Relaxed surfaces of Hf3N2 (R-3m)

Miller indices refer to the conventional cell with roughly a = 3.2 Å, c = 23.3 Å. A slab's termination, or an adsorbate's site, needn't be the most stable one. Unless it was free, the lattice is the bulk crystal's, which may come from another functional.

A (0001) slab with H added as an adsorbate (HHf24N16), relaxed in r2SCAN with the first 20 atoms held:
41
Lattice="6.4182 0 0 -3.2091 5.5583 0 0 0 28.0357" pbc="T T F"
Hf 0 0 6.282
Hf 3.209 0 6.282
Hf -1.605 2.779 6.282
Hf 1.605 2.779 6.282
N 1.605 0.926 7.607
N 4.814 0.926 7.607
N 0 3.706 7.607
N 3.209 3.706 7.607
Hf 0 1.853 8.853
Hf 3.209 1.853 8.853
Hf -1.605 4.632 8.853
Hf 1.605 4.632 8.853
N 0 0 10.151
N 3.209 0 10.151
N -1.605 2.779 10.151
N 1.605 2.779 10.151
Hf 1.605 0.926 11.529
Hf 4.814 0.926 11.529
Hf 0 3.706 11.529
Hf 3.209 3.706 11.529
Hf 0 1.853 14.012
Hf 3.209 1.853 14.009
Hf -1.605 4.632 14.012
Hf 1.605 4.632 14.012
N 0 0 15.386
N 3.209 0.001 15.381
N 1.606 2.778 15.381
N 4.812 2.778 15.381
Hf 1.61 0.929 16.68
Hf 4.808 0.929 16.68
Hf 0 3.706 16.669
Hf 3.209 3.699 16.68
N 0 1.866 17.936
N 3.209 1.853 17.918
N -1.593 4.625 17.936
N 1.593 4.625 17.936
Hf 0 0 19.235
Hf 3.209 0.025 19.241
Hf 1.626 2.767 19.241
Hf 4.792 2.767 19.241
H 0 3.706 20.137

A (0001) slab with H added as an adsorbate (HHf24N16), relaxed in r2SCAN with the first 20 atoms held:
41
Lattice="6.4182 0 0 -3.2091 5.5583 0 0 0 28.0357" pbc="T T F"
Hf 0 0 6.282
Hf 3.209 0 6.282
Hf -1.605 2.779 6.282
Hf 1.605 2.779 6.282
N 1.605 0.926 7.607
N 4.814 0.926 7.607
N 0 3.706 7.607
N 3.209 3.706 7.607
Hf 0 1.853 8.853
Hf 3.209 1.853 8.853
Hf -1.605 4.632 8.853
Hf 1.605 4.632 8.853
N 0 0 10.151
N 3.209 0 10.151
N -1.605 2.779 10.151
N 1.605 2.779 10.151
Hf 1.605 0.926 11.529
Hf 4.814 0.926 11.529
Hf 0 3.706 11.529
Hf 3.209 3.706 11.529
Hf 0 1.853 14.012
Hf 3.209 1.855 14.011
Hf -1.606 4.631 14.011
Hf 1.606 4.631 14.011
N 0 0.001 15.385
N 3.209 0 15.377
N -1.603 2.778 15.385
N 1.603 2.778 15.385
Hf 1.606 0.926 16.672
Hf 4.813 0.926 16.672
Hf 0 3.707 16.672
Hf 3.209 3.706 16.68
N 0 1.853 17.907
N 3.209 1.864 17.933
N -1.614 4.627 17.933
N 1.614 4.627 17.933
Hf 3.209 0 19.214
Hf 0 0.024 19.267
Hf -1.584 2.767 19.267
Hf 1.584 2.767 19.267
H 0 1.853 20.365
